Relaxed structures from a DFT study of B on Ga's site at the perfect basal screw dislocation in GaN (P63mc)

They can include metastable forms and reference structures, such as a clean host or a free molecule. Learned potentials proposed many of the starting structures, and made any amorphous part.

The defect in the dipole's cell (BGa287N288), relaxed in r2SCAN:
576
Lattice="16.6421 -15.5336 1.5917 16.5744 15.5336 -1.592 0 0 12.7345" pbc="T T T"
N 23.274 7.439 -0.698
Ga 10.366 8.085 -0.625
N 12.207 7.451 -0.474
Ga 21.428 8.051 -0.549
N 21.433 10.014 -0.513
Ga 12.21 10.669 -0.488
N 21.441 4.855 -0.428
Ga 12.222 5.5 -0.415
N 17.746 7.444 -0.419
Ga 15.905 8.084 -0.405
N 15.903 10.035 -0.407
Ga 17.744 10.665 -0.407
Ga 21.377 2.895 -0.281
N 15.908 4.863 -0.314
Ga 17.752 5.491 -0.334
N 17.735 12.619 -0.33
Ga 15.896 13.26 -0.302
N 12.205 2.263 -0.177
N 17.697 2.265 -0.107
Ga 15.886 2.912 -0.132
Ga 17.745 0.324 0.13
N 15.916 -0.323 0.15
N 21.442 -0.332 0.233
Ga 12.241 0.318 0.186
N 3.858 2.272 0.207
Ga 29.726 2.911 0.18
N 17.763 -2.91 0.34
Ga 15.927 -2.27 0.308
Ga 23.238 0.347 0.279
N 25.993 2.249 0.343
N 12.246 -2.917 0.392
Ga 21.459 -2.273 0.437
N 10.428 -0.324 0.379
Ga 10.413 -2.268 0.531
N 10.404 -5.498 0.648
N 23.298 -2.895 0.638
Ga 7.611 2.904 0.566
N 7.614 4.854 0.615
Ga 26.051 5.492 0.616
Ga 23.308 -4.848 0.662
N 27.011 -5.497 0.94
Ga 6.696 -4.862 0.927
Ga 24.203 8.087 0.87
N 6.689 -2.904 0.959
Ga 24.209 2.902 0.998
N 24.222 4.851 0.964
Ga 9.445 5.491 0.968
N 9.432 7.444 0.954
Ga 27.018 -2.267 1.06
N 20.504 7.448 1.072
Ga 13.138 8.085 1.124
N 13.138 10.035 1.109
Ga 20.506 10.665 1.098
N 28.852 -2.917 1.201
Ga 4.854 -2.276 1.169
N 27.034 -0.323 1.211
N 9.395 2.249 1.25
N 13.15 4.861 1.201
Ga 20.504 5.496 1.161
N 14.979 7.452 1.189
Ga 18.665 8.083 1.166
N 18.665 10.035 1.18
Ga 14.978 10.671 1.188
Ga 6.644 0.348 1.315
N 18.668 4.862 1.27
Ga 14.987 5.501 1.265
N 14.974 12.622 1.275
Ga 18.658 13.26 1.271
N 4.837 -0.325 1.387
Ga 28.845 0.317 1.407
N 20.467 2.269 1.417
Ga 13.134 2.913 1.408
Ga 18.647 2.908 1.442
N 32.533 -0.321 1.451
Ga 1.146 0.324 1.477
N 14.962 2.271 1.479
N 14.989 -13.264 1.716
N 18.68 -0.32 1.748
Ga 14.996 0.322 1.723
Ga 18.677 -12.614 1.75
N 13.171 -0.323 1.795
Ga 20.505 0.34 1.766
N 28.809 2.262 1.769
Ga 4.793 2.925 1.84
N 18.697 -10.663 1.912
Ga 15.013 -10.033 1.917
N 15.007 -2.91 1.917
Ga 18.69 -2.267 1.92
Ga 26.984 2.908 1.928
N 13.177 -10.676 1.978
Ga 20.535 -10.021 2.001
N 15.008 -8.082 1.993
Ga 18.695 -7.439 2.013
N 18.697 -5.49 2.008
Ga 15.009 -4.858 1.997
N 20.528 -2.904 2.03
Ga 13.17 -2.271 1.959
N 24.295 -0.314 2.029
Ga 9.446 0.32 1.963
N 6.588 2.24 2.026
N 20.535 -8.073 2.101
Ga 13.168 -7.447 2.057
N 13.171 -5.499 2.074
Ga 20.538 -4.854 2.083
N 9.466 -8.089 2.226
N 9.464 -2.905 2.165
Ga 24.247 -2.257 2.238
N 26.998 4.852 2.166
Ga 6.663 5.491 2.196
Ga 24.236 -7.448 2.306
N 24.242 -5.493 2.276
Ga 9.473 -4.855 2.253
N 7.635 -5.494 2.499
Ga 26.08 -4.856 2.521
Ga 7.639 -2.26 2.54
N 23.273 7.445 2.483
N 26.071 -2.906 2.612
N 10.391 4.852 2.602
Ga 23.275 5.491 2.562
Ga 10.367 8.084 2.56
Ga 21.434 8.088 2.647
N 23.199 2.241 2.732
N 12.209 7.451 2.71
N 21.438 10.04 2.677
Ga 12.211 10.668 2.696
N 3.922 -2.913 2.758
Ga 29.778 -2.274 2.819
N 7.687 -0.315 2.754
Ga 26.052 0.318 2.811
Ga 10.381 2.909 2.841
N 21.436 4.878 2.76
Ga 12.224 5.5 2.771
N 17.741 7.454 2.768
Ga 15.9 8.088 2.782
N 15.9 10.039 2.78
Ga 17.74 10.675 2.779
Ga 21.406 2.928 2.938
N 15.91 4.864 2.872
Ga 17.745 5.503 2.853
N 17.734 12.627 2.856
Ga 15.894 13.263 2.883
N 2.075 -0.322 3.043
N 29.781 -0.324 2.984
Ga 3.899 0.336 3.029
N 12.209 2.265 3.014
Ga 31.606 0.319 3.061
N 17.728 2.276 3.073
Ga 15.898 2.914 3.05
N 17.752 -13.262 3.318
Ga 15.919 -12.62 3.324
N 15.927 -0.317 3.332
Ga 17.756 0.329 3.312
N 21.445 -0.315 3.413
Ga 12.242 0.32 3.373
N 3.857 2.272 3.39
Ga 29.743 2.912 3.369
N 15.937 -10.67 3.495
Ga 17.773 -10.025 3.51
N 17.769 -2.901 3.523
Ga 15.93 -2.265 3.491
Ga 23.25 0.353 3.463
N 26.008 2.249 3.521
N 21.464 -10.657 3.595
Ga 12.255 -10.033 3.594
N 17.772 -8.075 3.598
Ga 15.932 -7.441 3.585
N 15.934 -5.491 3.591
Ga 17.774 -4.851 3.59
N 12.247 -2.915 3.578
Ga 21.462 -2.266 3.617
N 10.43 -0.322 3.565
N 12.242 -8.083 3.656
Ga 21.465 -7.438 3.708
N 21.469 -5.485 3.693
Ga 12.246 -4.862 3.672
Ga 10.414 -2.266 3.716
Ga 7.61 2.904 3.749
Ga 10.403 -7.447 3.802
N 10.405 -5.496 3.831
Ga 23.308 -4.846 3.846
N 23.299 -2.891 3.822
N 7.614 4.854 3.798
Ga 26.06 5.497 3.795
N 23.303 -8.087 3.877
Ga 24.208 8.092 4.05
N 27.012 -5.498 4.126
Ga 6.701 -4.848 4.112
N 6.691 -2.894 4.144
N 24.231 4.858 4.14
N 9.431 7.447 4.138
Ga 27.019 -2.269 4.243
Ga 24.233 2.911 4.174
Ga 9.445 5.493 4.151
Ga 20.504 5.52 4.344
N 20.504 7.465 4.258
Ga 13.137 8.086 4.309
N 13.137 10.036 4.295
Ga 20.506 10.674 4.287
N 28.852 -2.918 4.385
Ga 4.853 -2.276 4.351
N 27.034 -0.323 4.395
N 9.393 2.249 4.433
N 13.154 4.86 4.388
N 14.979 7.452 4.376
Ga 18.663 8.094 4.351
N 18.665 10.043 4.364
Ga 14.976 10.674 4.373
Ga 6.643 0.348 4.499
N 18.673 4.876 4.455
Ga 14.99 5.5 4.452
N 14.971 12.624 4.46
Ga 18.658 13.263 4.457
N 4.836 -0.323 4.571
N 32.532 -0.32 4.638
Ga 28.846 0.316 4.591
N 20.475 2.28 4.599
Ga 13.15 2.913 4.595
Ga 18.655 2.928 4.636
Ga 1.145 0.324 4.662
N 14.99 2.275 4.67
N 15 -13.265 4.903
Ga 18.676 -12.614 4.934
N 18.686 -0.308 4.931
Ga 15.009 0.326 4.91
N 13.182 -0.319 4.98
Ga 20.509 0.343 4.954
N 28.813 2.262 4.953
Ga 4.792 2.925 5.023
N 18.697 -10.663 5.095
Ga 15.017 -10.03 5.101
N 15.013 -2.904 5.102
Ga 13.174 -2.268 5.143
Ga 18.693 -2.257 5.104
Ga 9.445 0.321 5.147
Ga 26.992 2.912 5.11
N 13.183 -10.674 5.162
Ga 20.534 -10.019 5.185
N 15.011 -8.08 5.177
Ga 13.172 -7.444 5.241
Ga 18.696 -7.432 5.197
N 18.701 -5.48 5.193
Ga 15.012 -4.854 5.182
N 20.535 -2.884 5.217
N 24.291 -0.308 5.217
N 6.588 2.241 5.208
N 20.534 -8.07 5.285
N 13.174 -5.496 5.258
Ga 20.541 -4.841 5.269
N 9.464 -2.903 5.349
N 27.004 4.855 5.347
N 9.47 -8.086 5.408
Ga 9.475 -4.853 5.436
Ga 24.246 -2.251 5.422
Ga 6.663 5.492 5.379
Ga 24.235 -7.442 5.491
N 24.239 -5.485 5.463
N 7.636 -5.489 5.682
Ga 26.079 -4.854 5.705
Ga 7.64 -2.257 5.726
Ga 23.287 5.508 5.732
N 23.276 7.453 5.662
Ga 10.365 8.088 5.744
N 26.068 -2.903 5.795
N 10.391 4.853 5.784
Ga 21.436 8.086 5.837
N 3.922 -2.907 5.944
N 7.686 -0.313 5.939
N 23.214 2.251 5.896
N 21.449 4.892 5.928
N 12.206 7.453 5.894
N 21.437 10.038 5.865
Ga 12.208 10.671 5.881
Ga 29.774 -2.273 6.005
Ga 26.049 0.322 5.991
Ga 10.382 2.909 6.021
Ga 12.223 5.501 5.953
Ga 17.751 5.509 6.043
N 17.744 7.457 5.953
Ga 15.901 8.09 5.967
N 15.901 10.04 5.964
Ga 17.741 10.674 5.967
N 17.734 12.626 6.042
Ga 21.441 2.955 6.097
N 15.919 4.864 6.059
Ga 15.894 13.263 6.067
N 2.075 -0.32 6.228
N 29.773 -0.323 6.173
Ga 3.9 0.336 6.212
Ga 31.601 0.319 6.248
N 12.208 2.265 6.191
Ga 15.93 2.915 6.248
N 17.79 2.293 6.288
N 17.754 -13.262 6.504
Ga 15.923 -12.621 6.512
N 15.945 -0.307 6.519
Ga 17.778 0.343 6.508
N 21.434 -0.268 6.617
Ga 12.243 0.32 6.554
Ga 23.25 0.371 6.648
N 3.858 2.272 6.574
Ga 29.738 2.911 6.559
N 15.938 -10.67 6.68
Ga 17.774 -10.025 6.693
N 17.778 -2.886 6.711
Ga 15.937 -2.259 6.677
N 10.431 -0.322 6.747
N 26.002 2.256 6.699
N 21.463 -10.657 6.777
Ga 12.261 -10.031 6.777
N 12.244 -8.081 6.839
N 17.773 -8.074 6.78
Ga 15.934 -7.438 6.769
N 15.939 -5.487 6.774
Ga 17.777 -4.841 6.777
N 12.247 -2.915 6.76
Ga 21.456 -2.234 6.812
Ga 21.466 -7.435 6.891
N 21.472 -5.48 6.874
Ga 12.247 -4.861 6.856
Ga 10.414 -2.266 6.9
Ga 7.61 2.904 6.931
Ga 10.405 -7.444 6.985
N 10.406 -5.495 7.015
Ga 23.307 -4.829 7.032
N 23.295 -2.866 7.011
N 7.613 4.854 6.98
Ga 26.073 5.503 6.977
N 23.302 -8.087 7.06
Ga 24.206 8.079 7.239
N 27.009 -5.492 7.312
Ga 6.702 -4.852 7.299
N 6.691 -2.897 7.328
Ga 24.232 2.946 7.328
N 24.242 4.875 7.31
Ga 9.444 5.493 7.334
N 9.43 7.447 7.321
Ga 27.011 -2.263 7.428
N 20.514 7.433 7.449
Ga 4.854 -2.275 7.537
Ga 20.519 5.486 7.529
Ga 13.136 8.088 7.492
Ga 18.669 8.081 7.539
N 13.137 10.038 7.478
N 18.67 10.032 7.547
Ga 20.506 10.673 7.473
N 28.845 -2.914 7.571
N 27.011 -0.317 7.586
N 9.393 2.249 7.614
N 13.151 4.861 7.568
N 18.683 4.883 7.644
Ga 14.987 5.502 7.634
N 14.977 7.453 7.558
Ga 14.976 10.674 7.557
N 14.971 12.624 7.643
Ga 18.658 13.261 7.642
Ga 6.643 0.349 7.683
N 4.837 -0.323 7.755
N 32.532 -0.32 7.821
Ga 1.145 0.325 7.846
Ga 28.83 0.316 7.779
N 14.977 2.273 7.838
Ga 13.144 2.914 7.771
N 20.648 2.415 7.921
Ga 18.721 2.948 7.871
N 14.996 -13.265 8.09
Ga 18.677 -12.614 8.118
N 18.729 -0.27 8.12
Ga 15.006 0.326 8.089
N 28.794 2.263 8.14
N 13.18 -0.32 8.16
Ga 20.557 0.422 8.2
Ga 4.793 2.925 8.207
N 13.181 -10.675 8.349
N 18.698 -10.663 8.279
Ga 15.017 -10.031 8.286
N 15.011 -2.905 8.28
Ga 13.173 -2.269 8.325
Ga 18.709 -2.237 8.291
Ga 9.445 0.32 8.33
Ga 26.968 2.911 8.301
Ga 20.535 -10.02 8.367
N 15.011 -8.08 8.359
Ga 13.172 -7.445 8.425
Ga 18.696 -7.436 8.379
N 13.174 -5.497 8.442
N 18.701 -5.486 8.372
Ga 15.012 -4.854 8.364
Ga 20.539 -4.845 8.449
N 20.534 -2.893 8.396
N 24.246 -0.244 8.421
N 6.589 2.241 8.392
N 20.535 -8.071 8.466
N 9.463 -2.907 8.532
N 26.996 4.852 8.538
N 9.472 -8.084 8.591
N 24.239 -5.485 8.642
Ga 9.473 -4.857 8.621
Ga 24.229 -2.218 8.618
Ga 6.663 5.491 8.562
Ga 24.235 -7.442 8.672
N 23.264 7.412 8.848
N 7.635 -5.5 8.869
Ga 26.072 -4.843 8.888
Ga 7.64 -2.258 8.91
B 21.617 3.085 8.867
Ga 23.287 5.46 8.92
Ga 10.364 8.089 8.925
N 26.053 -2.886 8.979
N 21.491 4.621 9.045
N 10.39 4.852 8.966
Ga 21.436 8.078 9.021
N 21.438 10.028 9.047
N 3.922 -2.909 9.129
N 7.686 -0.314 9.123
N 22.964 2.404 9.063
Ga 12.221 5.501 9.136
N 17.74 7.45 9.134
N 12.206 7.453 9.076
N 15.902 10.038 9.146
Ga 12.207 10.673 9.063
Ga 29.774 -2.27 9.188
Ga 26.017 0.334 9.188
Ga 10.38 2.909 9.204
N 15.909 4.864 9.238
Ga 17.744 5.502 9.23
Ga 15.901 8.088 9.15
Ga 17.745 10.664 9.151
N 17.735 12.618 9.225
Ga 15.896 13.26 9.25
N 2.075 -0.321 9.412
N 29.774 -0.321 9.352
Ga 3.899 0.336 9.396
Ga 31.601 0.319 9.43
N 12.206 2.264 9.371
N 17.732 2.274 9.425
Ga 15.905 2.914 9.415
N 17.753 -13.262 9.688
Ga 15.921 -12.621 9.696
N 15.931 -0.316 9.695
Ga 12.242 0.318 9.736
Ga 17.762 0.332 9.685
Ga 29.731 2.912 9.74
N 21.424 -0.324 9.801
Ga 23.172 0.411 9.843
N 3.858 2.272 9.758
N 15.938 -10.671 9.864
Ga 17.774 -10.026 9.877
N 12.246 -2.916 9.943
N 17.772 -2.9 9.877
Ga 15.934 -2.265 9.857
N 10.43 -0.324 9.93
N 25.903 2.264 9.866
N 21.463 -10.658 9.961
Ga 12.256 -10.034 9.964
N 12.242 -8.084 10.023
N 17.772 -8.076 9.962
Ga 15.933 -7.441 9.952
N 15.935 -5.492 9.957
Ga 12.246 -4.863 10.039
Ga 17.775 -4.849 9.953
Ga 21.455 -2.267 9.996
Ga 21.465 -7.439 10.073
N 21.469 -5.486 10.056
Ga 10.413 -2.269 10.083
Ga 7.61 2.904 10.115
N 23.302 -8.088 10.242
Ga 10.404 -7.446 10.172
N 10.406 -5.497 10.2
Ga 23.307 -4.841 10.213
N 23.293 -2.886 10.191
N 7.614 4.853 10.164
Ga 26.051 5.494 10.167
Ga 24.2 8.072 10.42
N 27.008 -5.491 10.49
Ga 6.701 -4.854 10.481
N 6.69 -2.899 10.511
Ga 24.102 2.936 10.535
N 24.216 4.87 10.516
Ga 9.445 5.492 10.517
N 9.431 7.445 10.503
Ga 27.012 -2.255 10.61
N 20.524 7.362 10.597
Ga 4.854 -2.275 10.721
Ga 20.528 5.371 10.682
N 14.976 7.451 10.74
Ga 13.136 8.087 10.675
Ga 18.685 8.054 10.715
N 13.137 10.037 10.659
N 18.676 10.014 10.729
Ga 14.976 10.672 10.74
Ga 20.507 10.669 10.655
N 28.845 -2.912 10.752
N 27.02 -0.307 10.759
N 9.393 2.248 10.798
N 18.669 4.846 10.812
N 13.148 4.86 10.751
Ga 14.984 5.5 10.817
N 14.971 12.622 10.825
Ga 18.658 13.261 10.823
N 4.837 -0.324 10.939
Ga 6.644 0.348 10.867
N 32.533 -0.322 11.002
Ga 1.145 0.325 11.029
Ga 28.835 0.322 10.957
N 20.421 2.226 10.996
N 14.969 2.27 11.018
Ga 13.138 2.912 10.954
Ga 18.666 2.885 11.009
N 14.991 -13.265 11.272
Ga 18.677 -12.614 11.302
N 13.175 -0.322 11.343
N 18.66 -0.339 11.303
Ga 15.001 0.321 11.271
Ga 20.474 0.36 11.341
N 28.774 2.268 11.311
Ga 4.793 2.925 11.391
N 13.179 -10.675 11.532
N 18.697 -10.663 11.463
Ga 15.015 -10.032 11.469
N 15.009 -8.082 11.543
Ga 15.011 -4.859 11.547
N 15.009 -2.91 11.463
Ga 13.172 -2.271 11.508
Ga 18.685 -2.273 11.474
Ga 9.445 0.319 11.513
Ga 26.934 2.908 11.47
Ga 20.534 -10.021 11.551
Ga 13.169 -7.447 11.609
Ga 18.694 -7.439 11.562
N 13.172 -5.499 11.625
N 18.695 -5.489 11.556
Ga 20.537 -4.856 11.633
N 20.525 -2.907 11.581
N 24.285 -0.304 11.575
N 6.589 2.24 11.576
N 20.534 -8.073 11.65
N 9.462 -2.908 11.716
N 26.988 4.85 11.717
Ga 6.664 5.489 11.746
N 9.466 -8.089 11.774
N 24.241 -5.491 11.825
Ga 9.471 -4.859 11.804
Ga 24.241 -2.249 11.79
Ga 24.236 -7.446 11.856
N 7.633 -5.505 12.047
Ga 26.078 -4.851 12.071
Ga 7.639 -2.26 12.094
Ga 23.269 5.488 12.123
N 26.068 -2.899 12.162
N 10.389 4.851 12.15
N 3.922 -2.912 12.311
N 7.685 -0.316 12.306
N 23.188 2.236 12.274
Ga 29.775 -2.271 12.369
Ga 26.038 0.323 12.369
Ga 10.379 2.908 12.388
N 29.777 -0.32 12.531
N 2.076 -0.322 12.594
Ga 3.9 0.336 12.58
Ga 31.603 0.32 12.611
N 17.752 -13.262 12.87
Ga 15.92 -12.62 12.878
N 15.937 -10.671 13.047
N 21.463 -10.658 13.145
Ga 12.247 -10.037 13.146
Ga 17.773 -10.026 13.061
N 17.771 -8.077 13.147
Ga 15.931 -7.444 13.136
N 15.932 -5.495 13.142
Ga 17.771 -4.857 13.141
N 12.238 -8.085 13.206
N 21.469 -5.491 13.241
Ga 12.245 -4.864 13.222
Ga 21.465 -7.442 13.258
N 23.303 -8.09 13.427
Ga 10.399 -7.449 13.354
